Relaxed structures: P63/mcm Sc5Si3(0001) on P-3m1 La2O3(01-11)

2 cells of Sc5Si3(0001) on 4 of La2O3(01-11), with [11-20] along [2-1-10]; the film is strained by +2.0% and −0.4% in the plane and −0.2% along its normal. The learned potential PET-MAD placed the film on the substrate, for up to three pairs of terminations. DFT then relaxed up to 6 Å on each side of the interface, with the rest of the substrate held and the rest of the film rigid, and the same atoms of each slab alone.

The interface (56 La, 84 O, 40 Sc and 24 Si atoms), relaxed in r2SCAN+rVV10:
204
Lattice="-7.8482 0 0 0 -13.9259 0 0 0 44.8" pbc="T T F"
O -5.888 -7.96 6.804
O -1.964 -7.96 6.804
O -3.926 -0.997 6.804
O -0.002 -0.997 6.804
La -3.929 -9.09 7.389
La -0.005 -9.09 7.389
La -5.891 -2.127 7.389
La -1.967 -2.127 7.389
O -5.881 -11.095 7.814
O -1.957 -11.095 7.814
O -7.843 -4.132 7.814
O -3.919 -4.132 7.814
La -3.926 -12.879 7.949
La -0.002 -12.879 7.949
La -5.888 -5.916 7.949
La -1.964 -5.916 7.949
O -3.924 -7.021 8.595
O 0 -7.021 8.595
O -5.886 -0.058 8.595
O -1.962 -0.058 8.595
O -7.847 -9.581 9.663
O -3.923 -9.581 9.663
O -5.885 -2.618 9.663
O -1.961 -2.618 9.663
La -5.887 -10.744 10.285
La -1.963 -10.744 10.285
La -3.925 -3.781 10.285
La -0.001 -3.781 10.285
O -3.925 -12.62 10.494
O -0.001 -12.62 10.494
O -5.888 -5.657 10.494
O -1.963 -5.657 10.494
La -3.924 -7.492 10.876
La 0 -7.492 10.876
La -5.886 -0.529 10.876
La -1.962 -0.529 10.876
O -5.884 -8.613 11.518
O -1.96 -8.613 11.518
O -7.846 -1.65 11.518
O -3.922 -1.65 11.518
O -5.886 -11.273 12.612
O -1.962 -11.273 12.612
O -3.924 -4.31 12.612
O 0 -4.31 12.612
La -3.924 -12.4 13.28
La 0 -12.4 13.28
La -5.886 -5.437 13.28
La -1.962 -5.437 13.28
O -3.924 -7.291 13.541
O 0 -7.291 13.541
O -5.886 -0.328 13.541
O -1.962 -0.328 13.541
La -5.886 -9.145 13.802
La -1.962 -9.145 13.802
La -3.924 -2.182 13.802
La 0 -2.182 13.802
O -3.924 -10.273 14.47
O 0 -10.273 14.47
O -5.886 -3.31 14.47
O -1.962 -3.31 14.47
O -3.924 -12.932 15.578
O 0 -12.932 15.578
O -5.886 -5.969 15.578
O -1.962 -5.969 15.578
La -3.924 -7.096 16.246
La 0 -7.096 16.246
La -5.886 -0.133 16.246
La -1.962 -0.133 16.246
O -5.886 -8.95 16.507
O -1.962 -8.95 16.507
O -3.924 -1.987 16.507
O 0 -1.987 16.507
La -3.924 -10.804 16.768
La 0 -10.804 16.768
La -5.886 -3.841 16.768
La -1.962 -3.841 16.768
O -5.886 -11.931 17.436
O -1.962 -11.931 17.436
O -3.924 -4.968 17.436
O 0 -4.968 17.436
O -3.924 -7.627 18.544
O 0 -7.627 18.544
O -5.886 -0.664 18.544
O -1.962 -0.664 18.544
La -5.886 -8.755 19.212
La -1.962 -8.755 19.212
La -3.924 -1.792 19.212
La 0 -1.792 19.212
O -3.924 -10.609 19.473
O 0 -10.609 19.473
O -5.886 -3.646 19.473
O -1.962 -3.646 19.473
La -5.886 -12.462 19.734
La -1.962 -12.462 19.734
La -3.924 -5.5 19.734
La 0 -5.5 19.734
O -3.924 -13.59 20.402
O 0 -13.59 20.402
O -5.886 -6.627 20.402
O -1.962 -6.627 20.402
O -5.892 -9.273 21.499
O -2.015 -9.317 21.526
O -3.934 -2.31 21.519
O -7.794 -2.315 21.554
La -3.974 -10.409 22.246
La -0.014 -10.442 22.156
La -1.938 -3.422 22.202
La -5.862 -3.431 22.281
O -5.914 -12.305 22.4
O -2.012 -12.264 22.464
O -7.795 -5.297 22.472
O -3.908 -5.284 22.515
La -5.938 -7.155 22.67
La -1.993 -7.222 22.717
La -7.829 -0.201 22.735
La -3.893 -0.167 22.669
O -7.821 -8.328 23.355
O -1.99 -1.299 23.367
O -4.072 -8.259 23.573
O -5.765 -1.278 23.604
O -4.101 -11.153 24.436
O -7.838 -11.032 24.381
O -1.856 -3.854 24.483
O -5.843 -4.025 24.561
O -1.821 -6.692 25.01
La -3.784 -5.207 25.035
La -6.009 -12.241 25.096
La -1.984 -11.956 25.142
La -0.057 -5.075 25.221
O -0.078 -0.007 25.167
La -0.166 -8.756 25.64
La -1.731 -1.728 25.722
O -2.109 -9.766 25.787
O -6.197 -6.873 25.845
O -3.553 -13.882 25.933
La -4.151 -8.967 25.902
La -5.72 -2.016 25.889
O -6.174 -10.177 26.293
O -3.724 -3.184 26.296
O -7.728 -3.071 26.684
Sc -6.19 -6.445 27.835
Sc -3.414 -13.315 27.896
Sc -6.4 -10.883 28.123
Sc -3.216 -3.93 28.058
Sc -7.73 -3.323 28.732
Si -1.137 -5.915 28.843
Si -1.24 -11.412 28.978
Si -2.102 -1.614 29.22
Si -5.842 -8.611 29.529
Sc -7.737 -13.836 29.568
Sc -0.843 -8.624 29.643
Sc -3.711 -6.821 29.601
Si -5.255 -4.384 29.623
Sc -3.736 -10.428 29.65
Si -5.23 -12.803 29.791
Sc -4.914 -1.652 29.835
Sc -6.884 -6.234 30.842
Sc -2.742 -13.276 30.887
Sc -6.911 -10.948 30.937
Sc -2.68 -4.004 30.88
Si -4.394 -11.398 32.288
Si -7.601 -8.613 32.333
Si -4.388 -5.879 32.307
Sc -0.822 -1.689 32.331
Si -0.474 -12.883 32.391
Sc -4.748 -8.626 32.368
Sc -5.821 -3.396 32.395
Si -3.675 -1.683 32.385
Sc -5.805 -13.892 32.452
Sc -1.888 -10.346 32.474
Sc -1.893 -6.94 32.481
Si -0.473 -4.435 32.465
Sc -2.847 -13.28 33.831
Sc -6.768 -10.955 33.833
Sc -6.771 -6.317 33.831
Sc -2.844 -3.992 33.833
Sc -7.747 -13.872 35.241
Sc -3.822 -10.359 35.242
Sc -0.92 -8.635 35.242
Sc -3.823 -6.91 35.241
Sc -7.746 -3.396 35.242
Sc -4.844 -1.672 35.242
Si -5.232 -12.879 35.267
Si -1.308 -11.356 35.264
Si -5.925 -8.634 35.266
Si -1.308 -5.916 35.267
Si -5.232 -4.394 35.264
Si -2.001 -1.671 35.266
Sc -2.844 -13.267 36.833
Sc -6.768 -10.97 36.834
Sc -6.769 -6.304 36.833
Sc -2.844 -4.007 36.834
Si -7.727 -8.637 37.949
Si -3.803 -1.674 37.949
Sc -5.726 -13.765 38.006
Si -0.395 -12.988 37.979
Si -4.32 -11.251 37.978
Sc -1.801 -10.469 38.006
Sc -4.886 -8.637 37.986
Sc -1.801 -6.802 38.006
Si -4.319 -6.025 37.979
Si -0.396 -4.288 37.978
Sc -5.725 -3.506 38.006
Sc -0.962 -1.674 37.986

The strained slab of P63/mcm Sc5Si3(0001) alone (40 Sc and 24 Si atoms), relaxed in r2SCAN+rVV10:
64
Lattice="-7.8482 0 0 0 -13.9259 0 0 0 23.04" pbc="T T F"
Sc -2.908 -13.212 6.523
Sc -6.83 -10.895 6.523
Sc -6.833 -6.249 6.523
Sc -2.905 -3.933 6.523
Si -5.297 -12.803 7.809
Si -1.373 -11.305 7.807
Si -6.01 -8.572 7.789
Si -1.373 -5.84 7.81
Si -5.297 -4.342 7.806
Si -2.086 -1.61 7.79
Sc -7.844 -13.751 8.145
Sc -3.92 -10.357 8.145
Sc -0.939 -8.573 8.145
Sc -3.92 -6.788 8.145
Sc -7.844 -3.394 8.145
Sc -4.863 -1.61 8.145
Sc -2.917 -13.222 9.367
Sc -6.843 -10.886 9.367
Sc -6.841 -6.259 9.367
Sc -2.92 -3.923 9.367
Si -0.526 -12.812 10.841
Si -4.45 -11.297 10.839
Si -7.673 -8.573 10.839
Si -4.45 -5.849 10.841
Si -0.526 -4.334 10.839
Si -3.749 -1.61 10.839
Sc -5.865 -13.824 10.875
Sc -1.941 -10.285 10.876
Sc -4.818 -8.573 10.876
Sc -1.941 -6.861 10.875
Sc -5.865 -3.322 10.876
Sc -0.893 -1.61 10.876
Sc -2.919 -13.217 12.303
Sc -6.84 -10.892 12.305
Sc -6.843 -6.254 12.303
Sc -2.916 -3.929 12.305
Sc -7.819 -13.81 13.713
Si -5.304 -12.816 13.739
Si -1.379 -11.294 13.736
Sc -3.893 -10.297 13.714
Si -5.996 -8.572 13.738
Sc -0.991 -8.573 13.714
Sc -3.894 -6.847 13.713
Si -1.38 -5.853 13.739
Si -5.303 -4.331 13.736
Sc -7.817 -3.334 13.714
Sc -4.915 -1.61 13.714
Si -2.072 -1.609 13.738
Sc -2.916 -13.205 15.305
Sc -6.84 -10.907 15.305
Sc -6.84 -6.242 15.305
Sc -2.915 -3.944 15.305
Si -7.798 -8.575 16.421
Si -3.874 -1.612 16.421
Sc -5.797 -13.703 16.478
Si -0.466 -12.925 16.451
Si -4.391 -11.188 16.45
Sc -1.872 -10.407 16.478
Sc -4.957 -8.575 16.458
Sc -1.873 -6.74 16.478
Si -4.391 -5.962 16.451
Si -0.467 -4.225 16.45
Sc -5.796 -3.444 16.478
Sc -1.033 -1.612 16.458

The interface (56 La, 84 O, 40 Sc and 24 Si atoms), relaxed in r2SCAN+rVV10:
204
Lattice="-7.8482 0 0 0 -13.9259 0 0 0 44.8" pbc="T T F"
O -5.888 -7.96 6.561
O -1.964 -7.96 6.561
O -3.926 -0.997 6.561
O -0.002 -0.997 6.561
La -3.929 -9.09 7.146
La -0.005 -9.09 7.146
La -5.891 -2.127 7.146
La -1.967 -2.127 7.146
O -5.881 -11.095 7.571
O -1.957 -11.095 7.571
O -7.843 -4.132 7.571
O -3.919 -4.132 7.571
La -3.926 -12.879 7.705
La -0.002 -12.879 7.705
La -5.888 -5.916 7.705
La -1.964 -5.916 7.705
O -3.924 -7.021 8.351
O 0 -7.021 8.351
O -5.886 -0.058 8.351
O -1.962 -0.058 8.351
O -7.847 -9.581 9.419
O -3.923 -9.581 9.419
O -5.885 -2.618 9.419
O -1.961 -2.618 9.419
La -5.887 -10.744 10.042
La -1.963 -10.744 10.042
La -3.925 -3.781 10.042
La -0.001 -3.781 10.042
O -3.925 -12.62 10.251
O -0.001 -12.62 10.251
O -5.888 -5.657 10.251
O -1.963 -5.657 10.251
La -3.924 -7.492 10.633
La 0 -7.492 10.633
La -5.886 -0.529 10.633
La -1.962 -0.529 10.633
O -5.884 -8.613 11.275
O -1.96 -8.613 11.275
O -7.846 -1.65 11.275
O -3.922 -1.65 11.275
O -5.886 -11.273 12.369
O -1.962 -11.273 12.369
O -3.924 -4.31 12.369
O 0 -4.31 12.369
La -3.924 -12.4 13.036
La 0 -12.4 13.036
La -5.886 -5.437 13.036
La -1.962 -5.437 13.036
O -3.924 -7.291 13.298
O 0 -7.291 13.298
O -5.886 -0.328 13.298
O -1.962 -0.328 13.298
La -5.886 -9.145 13.559
La -1.962 -9.145 13.559
La -3.924 -2.182 13.559
La 0 -2.182 13.559
O -3.924 -10.273 14.226
O 0 -10.273 14.226
O -5.886 -3.31 14.226
O -1.962 -3.31 14.226
O -3.924 -12.932 15.335
O 0 -12.932 15.335
O -5.886 -5.969 15.335
O -1.962 -5.969 15.335
La -3.924 -7.096 16.003
La 0 -7.096 16.003
La -5.886 -0.133 16.003
La -1.962 -0.133 16.003
O -5.886 -8.95 16.264
O -1.962 -8.95 16.264
O -3.924 -1.987 16.264
O 0 -1.987 16.264
La -3.924 -10.804 16.525
La 0 -10.804 16.525
La -5.886 -3.841 16.525
La -1.962 -3.841 16.525
O -5.886 -11.931 17.192
O -1.962 -11.931 17.192
O -3.924 -4.968 17.192
O 0 -4.968 17.192
O -3.924 -7.627 18.301
O 0 -7.627 18.301
O -5.886 -0.664 18.301
O -1.962 -0.664 18.301
La -5.886 -8.755 18.969
La -1.962 -8.755 18.969
La -3.924 -1.792 18.969
La 0 -1.792 18.969
O -3.924 -10.609 19.23
O 0 -10.609 19.23
O -5.886 -3.646 19.23
O -1.962 -3.646 19.23
La -5.886 -12.462 19.491
La -1.962 -12.462 19.491
La -3.924 -5.5 19.491
La 0 -5.5 19.491
O -3.924 -13.59 20.159
O 0 -13.59 20.159
O -5.886 -6.627 20.159
O -1.962 -6.627 20.159
O -7.721 -2.432 21.249
O -6.052 -9.371 21.269
O -2.045 -9.316 21.291
O -3.791 -2.38 21.257
La -4.048 -10.486 21.975
La -5.718 -3.462 22.014
La -1.854 -3.54 22.003
La -0.164 -10.437 22.122
O -2.055 -12.229 22.181
O -3.825 -5.326 22.279
La -6.037 -7.199 22.441
O -7.705 -5.257 22.414
La -7.696 -0.26 22.404
O -6.163 -12.168 22.494
La -2.104 -7.223 22.483
La -3.704 -0.237 22.479
O -4.086 -8.421 23.017
O -1.79 -1.431 23.034
O -5.697 -1.338 23.087
O -0.121 -8.329 23.358
O -4.267 -10.983 24.377
O -5.449 -3.76 24.449
O -1.846 -3.94 24.452
O -0.372 -10.848 24.667
O -5.736 -6.651 24.815
O -7.54 -0.075 24.809
O -2.377 -7.155 24.897
La -6.287 -12.02 24.997
La -7.501 -4.925 24.994
O -3.559 -0.172 24.961
La -3.759 -5.199 25.115
La -4.433 -8.661 25.31
La -1.539 -1.663 25.331
La -2.415 -11.98 25.424
La -5.602 -1.57 25.447
La -0.695 -8.651 25.686
O -7.447 -2.838 26.055
O -2.626 -9.77 26.299
O -6.211 -9.608 26.951
O -1.85 -2.715 27.529
Si -0.047 -13.866 28.023
Si -0.006 -5.592 28.106
Sc -7.631 -2.805 28.074
Si -3.993 -12.406 28.186
Sc -3.327 -9.735 28.234
Si -3.901 -7.013 28.205
Sc -6.392 -11.194 28.37
Sc -6.345 -8.089 28.414
Sc -2.491 -4.338 28.486
Sc -2.521 -1.109 28.549
Si -4.79 -2.739 28.552
Si -0.753 -9.691 28.931
Sc -5.48 -5.18 29.448
Sc -5.572 -0.295 29.418
Sc -1.512 -12.191 29.517
Sc -1.515 -7.226 29.561
Si -6.213 -2.743 30.835
Si -2.213 -9.707 30.893
Sc -4.435 -11.444 31.038
Si -6.954 -12.424 31.109
Sc -4.421 -7.949 31.055
Si -6.939 -6.966 31.133
Si -3.044 -5.461 31.145
Sc -0.531 -4.433 31.132
Sc -0.537 -1.044 31.131
Si -3.052 -0.007 31.145
Sc -3.415 -2.739 31.187
Sc -7.211 -9.695 31.258
Sc -1.49 -12.002 32.518
Sc -1.488 -7.391 32.527
Sc -5.441 -4.996 32.494
Sc -5.454 -0.474 32.484
Sc -6.38 -11.408 33.946
Sc -6.38 -7.984 33.945
Sc -2.456 -4.446 33.946
Sc -2.456 -1.022 33.945
Si -3.876 -12.416 33.995
Sc -3.502 -9.697 33.954
Si -0.638 -9.695 33.994
Si -3.877 -6.977 34.001
Si -7.8 -5.453 33.995
Sc -7.426 -2.734 33.954
Si -4.562 -2.732 33.994
Si -7.801 -0.014 34.001
Sc -1.486 -12.016 35.439
Sc -1.482 -7.377 35.438
Sc -5.411 -5.053 35.439
Sc -5.406 -0.414 35.438
Sc -4.436 -11.41 36.702
Sc -7.324 -9.694 36.69
Sc -4.435 -7.975 36.707
Sc -0.512 -4.447 36.702
Sc -3.399 -2.731 36.69
Sc -0.511 -1.012 36.707
Si -3.05 -13.874 36.967
Si -6.974 -12.477 36.959
Si -2.26 -9.694 36.973
Si -6.974 -6.911 36.967
Si -3.05 -5.514 36.959
Si -6.184 -2.731 36.973
Sc -1.492 -12.014 38.288
Sc -1.497 -7.368 38.287
Sc -5.416 -5.052 38.288
Sc -5.421 -0.406 38.287

The strained slab of P63/mcm Sc5Si3(0001) alone (40 Sc and 24 Si atoms), relaxed in r2SCAN+rVV10:
64
Lattice="-7.8482 0 0 0 -13.9259 0 0 0 23.04" pbc="T T F"
Si -3.881 -12.356 6.524
Sc -6.399 -11.523 6.538
Sc -6.4 -7.908 6.538
Si -3.882 -7.076 6.523
Si -7.806 -5.393 6.524
Sc -2.475 -4.56 6.538
Sc -2.475 -0.945 6.538
Si -7.806 -0.113 6.523
Sc -3.36 -9.716 6.558
Si -0.522 -9.716 6.556
Sc -7.284 -2.753 6.558
Si -4.447 -2.753 6.556
Sc -1.447 -12.047 7.682
Sc -1.448 -7.384 7.682
Sc -5.371 -5.085 7.682
Sc -5.372 -0.421 7.682
Si -6.922 -12.463 9.279
Sc -4.402 -11.419 9.282
Sc -7.269 -9.715 9.278
Si -2.259 -9.716 9.281
Sc -4.403 -8.012 9.282
Si -6.922 -6.968 9.279
Si -2.998 -5.5 9.279
Sc -0.478 -4.456 9.282
Si -6.184 -2.753 9.281
Sc -3.345 -2.752 9.278
Sc -0.478 -1.05 9.282
Si -2.998 -0.005 9.279
Sc -1.448 -12.034 10.722
Sc -1.45 -7.398 10.722
Sc -5.372 -5.071 10.722
Sc -5.374 -0.435 10.722
Sc -6.344 -11.428 12.137
Sc -3.467 -9.716 12.146
Sc -6.345 -8.004 12.137
Sc -2.42 -4.465 12.137
Sc -7.391 -2.754 12.146
Sc -2.421 -1.041 12.137
Si -3.841 -12.436 12.187
Si -0.602 -9.714 12.186
Si -3.842 -6.996 12.193
Si -7.765 -5.473 12.187
Si -4.527 -2.752 12.186
Si -7.766 -0.034 12.193
Sc -1.451 -12.035 13.631
Sc -1.446 -7.396 13.63
Sc -5.375 -5.072 13.631
Sc -5.371 -0.434 13.63
Sc -4.401 -11.429 14.894
Sc -7.288 -9.714 14.882
Sc -4.4 -7.995 14.899
Sc -0.477 -4.466 14.894
Sc -3.364 -2.751 14.882
Sc -0.476 -1.032 14.899
Si -3.015 -13.893 15.158
Si -6.939 -12.496 15.151
Si -2.225 -9.714 15.165
Si -6.939 -6.93 15.158
Si -3.015 -5.533 15.151
Si -6.149 -2.751 15.165
Sc -1.457 -12.034 16.48
Sc -1.462 -7.388 16.479
Sc -5.381 -5.071 16.48
Sc -5.386 -0.425 16.479

The interface (56 La, 84 O, 40 Sc and 24 Si atoms), relaxed in r2SCAN+rVV10:
204
Lattice="-7.8482 0 0 0 -13.9259 0 0 0 46.08" pbc="T T F"
O -5.888 -7.96 7.085
O -1.964 -7.96 7.085
O -3.926 -0.997 7.085
O -0.002 -0.997 7.085
La -3.929 -9.09 7.67
La -0.005 -9.09 7.67
La -5.891 -2.127 7.67
La -1.967 -2.127 7.67
O -5.881 -11.095 8.095
O -1.957 -11.095 8.095
O -7.843 -4.132 8.095
O -3.919 -4.132 8.095
La -3.926 -12.879 8.229
La -0.002 -12.879 8.229
La -5.888 -5.916 8.229
La -1.964 -5.916 8.229
O -3.924 -7.021 8.875
O 0 -7.021 8.875
O -5.886 -0.058 8.875
O -1.962 -0.058 8.875
O -7.847 -9.581 9.944
O -3.923 -9.581 9.944
O -5.885 -2.618 9.944
O -1.961 -2.618 9.944
La -5.887 -10.744 10.566
La -1.963 -10.744 10.566
La -3.925 -3.781 10.566
La -0.001 -3.781 10.566
O -3.925 -12.62 10.775
O -0.001 -12.62 10.775
O -5.888 -5.657 10.775
O -1.963 -5.657 10.775
La -3.924 -7.492 11.157
La 0 -7.492 11.157
La -5.886 -0.529 11.157
La -1.962 -0.529 11.157
O -5.884 -8.613 11.799
O -1.96 -8.613 11.799
O -7.846 -1.65 11.799
O -3.922 -1.65 11.799
O -5.886 -11.273 12.893
O -1.962 -11.273 12.893
O -3.924 -4.31 12.893
O 0 -4.31 12.893
La -3.924 -12.4 13.56
La 0 -12.4 13.56
La -5.886 -5.437 13.56
La -1.962 -5.437 13.56
O -3.924 -7.291 13.822
O 0 -7.291 13.822
O -5.886 -0.328 13.822
O -1.962 -0.328 13.822
La -5.886 -9.145 14.083
La -1.962 -9.145 14.083
La -3.924 -2.182 14.083
La 0 -2.182 14.083
O -3.924 -10.273 14.75
O 0 -10.273 14.75
O -5.886 -3.31 14.75
O -1.962 -3.31 14.75
O -3.924 -12.932 15.859
O 0 -12.932 15.859
O -5.886 -5.969 15.859
O -1.962 -5.969 15.859
La -3.924 -7.096 16.527
La 0 -7.096 16.527
La -5.886 -0.133 16.527
La -1.962 -0.133 16.527
O -5.886 -8.95 16.788
O -1.962 -8.95 16.788
O -3.924 -1.987 16.788
O 0 -1.987 16.788
La -3.924 -10.804 17.049
La 0 -10.804 17.049
La -5.886 -3.841 17.049
La -1.962 -3.841 17.049
O -5.886 -11.931 17.716
O -1.962 -11.931 17.716
O -3.924 -4.968 17.716
O 0 -4.968 17.716
O -3.924 -7.627 18.825
O 0 -7.627 18.825
O -5.886 -0.664 18.825
O -1.962 -0.664 18.825
La -5.886 -8.755 19.493
La -1.962 -8.755 19.493
La -3.924 -1.792 19.493
La 0 -1.792 19.493
O -3.924 -10.609 19.754
O 0 -10.609 19.754
O -5.886 -3.646 19.754
O -1.962 -3.646 19.754
La -5.886 -12.462 20.015
La -1.962 -12.462 20.015
La -3.924 -5.5 20.015
La 0 -5.5 20.015
O -3.924 -13.59 20.683
O 0 -13.59 20.683
O -5.886 -6.627 20.683
O -1.962 -6.627 20.683
O -5.942 -9.346 21.808
O -1.982 -9.299 21.776
O -3.821 -2.336 21.819
O -0.012 -2.314 21.808
La -5.857 -3.44 22.416
La -3.916 -10.378 22.464
La -0.083 -10.446 22.546
La -1.905 -3.454 22.602
O -1.947 -12.352 22.657
O -0.072 -5.323 22.704
O -5.867 -12.207 22.835
O -3.895 -5.224 22.811
La -6.029 -7.207 22.987
La -1.962 -7.121 22.962
La -7.819 -0.215 22.988
La -3.797 -0.223 22.992
O -5.833 -1.324 23.54
O -3.936 -8.225 23.587
O -0.14 -8.368 23.705
O -1.829 -1.306 23.932
O -5.951 -3.914 24.708
O -3.602 -10.895 24.833
O -0.318 -11.008 24.88
O -1.961 -3.961 24.931
La -5.79 -11.923 25.23
O -6.088 -6.76 25.319
La -4.051 -5.199 25.316
O -3.891 -13.897 25.487
La -2 -12.292 25.616
O -5.96 -9.742 25.672
O -1.994 -6.816 25.67
La -7.8 -5.008 25.671
O -7.338 -13.742 25.802
La -4.061 -8.728 25.85
La -5.713 -1.857 25.84
La -0.033 -8.77 26.012
La -2.098 -2.037 26.291
O -4.081 -3.399 26.782
O -7.727 -2.697 26.819
O -2.257 -9.131 27.431
Sc -6.887 -13.513 27.749
Sc -2.169 -6.889 27.694
Si -4.775 -6.902 28.638
Sc -4.414 -4.056 28.715
Si -5.716 -11.226 28.796
Sc -7.558 -2.569 28.88
Si -1.68 -4.404 29.034
Si -1.187 -13.858 29.131
Sc -3.336 -9.463 29.143
Si -5.142 -1.38 29.063
Sc -3.691 -12.966 29.233
Sc -7.338 -5.965 29.246
Sc -0.626 -11.12 29.363
Si -0.868 -8.245 29.701
Sc -6.246 -8.89 30.287
Sc -2.624 -1.979 30.351
Sc -6.592 -13.488 30.537
Sc -2.778 -6.472 30.515
Si -0.207 -7.043 31.757
Sc -5.581 -2.531 31.839
Sc -0.602 -4.262 31.899
Si -3.441 -4.199 31.925
Si -0.263 -1.532 31.874
Si -4.161 -0.019 31.915
Sc -1.664 -12.931 31.96
Si -7.357 -11.196 31.962
Sc -4.519 -11.227 31.964
Sc -1.651 -9.539 32.045
Si -4.132 -8.482 31.962
Sc -5.55 -5.945 31.996
Sc -6.54 -13.538 33.373
Sc -6.537 -8.9 33.373
Sc -2.616 -6.575 33.373
Sc -2.613 -1.937 33.373
Si -1.059 -13.923 34.814
Sc -3.586 -12.941 34.777
Si -5.686 -11.248 34.804
Sc -0.698 -11.219 34.783
Sc -3.59 -9.506 34.77
Si -1.103 -8.491 34.799
Si -4.983 -6.96 34.814
Sc -7.51 -5.978 34.777
Sc -4.622 -4.256 34.783
Si -1.762 -4.285 34.804
Sc -7.514 -2.543 34.77
Si -5.027 -1.528 34.799
Sc -6.541 -8.898 36.181
Sc -2.617 -1.935 36.181
Sc -6.531 -13.549 36.394
Sc -2.607 -6.587 36.394
Sc -1.589 -12.966 37.504
Sc -4.563 -11.255 37.484
Sc -1.652 -9.466 37.487
Sc -5.513 -6.003 37.504
Sc -0.639 -4.292 37.484
Sc -5.576 -2.503 37.487
Si -7.389 -11.125 37.678
Si -4.217 -8.565 37.68
Si -0.138 -7.024 37.701
Si -3.465 -4.162 37.678
Si -0.293 -1.602 37.68
Si -4.062 -0.061 37.701
Sc -6.546 -8.916 39.011
Sc -2.622 -1.953 39.011

The strained slab of P63/mcm Sc5Si3(0001) alone (40 Sc and 24 Si atoms), relaxed in r2SCAN+rVV10:
64
Lattice="-7.8482 0 0 0 -13.9259 0 0 0 25.6" pbc="T T F"
Sc -6.509 -13.512 7.132
Sc -2.585 -6.549 7.132
Si -0.996 -13.861 8.444
Si -1.135 -8.455 8.421
Si -4.92 -6.898 8.444
Si -5.059 -1.492 8.421
Si -5.65 -11.294 8.462
Si -1.726 -4.331 8.462
Sc -3.573 -13.001 8.675
Sc -0.608 -11.178 8.674
Sc -3.626 -9.432 8.66
Sc -7.497 -6.038 8.675
Sc -4.532 -4.215 8.674
Sc -7.55 -2.469 8.66
Sc -6.523 -8.882 9.778
Sc -2.599 -1.919 9.778
Sc -6.511 -13.534 9.975
Sc -2.587 -6.571 9.975
Si -7.344 -11.188 11.348
Si -4.146 -8.497 11.347
Si -3.42 -4.225 11.348
Si -0.222 -1.534 11.347
Sc -1.607 -12.919 11.384
Sc -4.497 -11.214 11.371
Sc -1.617 -9.49 11.377
Si -0.179 -6.981 11.359
Sc -5.531 -5.956 11.384
Sc -0.573 -4.251 11.371
Sc -5.541 -2.527 11.376
Si -4.104 -0.018 11.359
Sc -6.515 -13.527 12.808
Sc -6.512 -8.889 12.808
Sc -2.591 -6.564 12.808
Sc -2.588 -1.926 12.808
Si -1.033 -13.911 14.249
Sc -3.56 -12.93 14.211
Si -5.661 -11.236 14.239
Sc -0.673 -11.208 14.217
Sc -3.565 -9.494 14.205
Si -1.078 -8.48 14.234
Si -4.957 -6.949 14.249
Sc -7.484 -5.967 14.211
Si -1.737 -4.273 14.239
Sc -4.597 -4.245 14.217
Sc -7.489 -2.531 14.205
Si -5.002 -1.517 14.234
Sc -6.516 -8.886 15.615
Sc -2.591 -1.923 15.615
Sc -6.505 -13.538 15.829
Sc -2.581 -6.575 15.829
Sc -1.563 -12.954 16.939
Sc -4.537 -11.244 16.918
Sc -1.627 -9.455 16.922
Sc -5.487 -5.991 16.939
Sc -0.613 -4.281 16.918
Sc -5.551 -2.492 16.922
Si -7.364 -11.114 17.113
Si -4.191 -8.553 17.115
Si -0.112 -7.013 17.136
Si -3.439 -4.151 17.113
Si -0.267 -1.591 17.115
Si -4.037 -0.05 17.136
Sc -6.52 -8.904 18.445
Sc -2.596 -1.941 18.445
